Relaxed crystal structures

BSe (R-3m), relaxed in HSE06+D3:
{"group": "R-3m", "cell": {"a": 3.22, "c": 20.59}, "sites": [["B", "6c", 0, 0, 0.0407], ["Se", "6c", 0, 0, 0.2485]]}

BS (R-3m), relaxed in HSE06+D3:
{"group": "R-3m", "cell": {"a": 3.02, "c": 19.962}, "sites": [["B", "6c", 0, 0, 0.0424], ["S", "6c", 0, 0, 0.2496]]}

GaTe (C2/m), relaxed in HSE06+D3:
{"group": "C2/m", "cell": {"a": 16.94, "b": 4.047, "c": 10.242, "beta": 102.82}, "sites": [["Ga", "4i", 0.0637, 0, 0.0824], ["Ga", "4i", 0.2567, 0, 0.7008], ["Ga", "4i", 0.3633, 0, 0.5786], ["Te", "4i", 0.0385, 0, 0.3306], ["Te", "4i", 0.3454, 0, 0.3176], ["Te", "4i", 0.3409, 0, 0.9511]]}

GaS (R-3m), relaxed in HSE06+D3:
{"group": "R-3m", "cell": {"a": 3.567, "c": 22.761}, "sites": [["Ga", "6c", 0, 0, 0.0534], ["S", "6c", 0, 0, 0.2331]]}

AlSe (R3m), relaxed in HSE06+D3:
{"group": "R3m", "cell": {"a": 3.706, "c": 24.09}, "sites": [["Al", "3a", 0, 0, 0], ["Al", "3a", 0, 0, 0.106], ["Se", "3a", 0, 0, 0.2857], ["Se", "3a", 0, 0, 0.4869]]}

AlS (R3m), relaxed in HSE06+D3:
{"group": "R3m", "cell": {"a": 3.523, "c": 23.29}, "sites": [["Al", "3a", 0, 0, 0], ["Al", "3a", 0, 0, 0.1103], ["S", "3a", 0, 0, 0.288], ["S", "3a", 0, 0, 0.4889]]}

BSe (C2/m), relaxed in HSE06+D3:
{"group": "C2/m", "cell": {"a": 14.512, "b": 3.22, "c": 8.59, "beta": 109.53}, "sites": [["B", "4i", 0.0555, 0, 0.075], ["B", "4i", 0.2762, 0, 0.6949], ["B", "4i", 0.3607, 0, 0.6004], ["Se", "4i", 0.0464, 0, 0.3131], ["Se", "4i", 0.3175, 0, 0.348], ["Se", "4i", 0.3589, 0, 0.9418]]}

AlSe (R-3m), relaxed in HSE06+D3:
{"group": "R-3m", "cell": {"a": 3.717, "c": 24.048}, "sites": [["Al", "6c", 0, 0, 0.0529], ["Se", "6c", 0, 0, 0.2329]]}
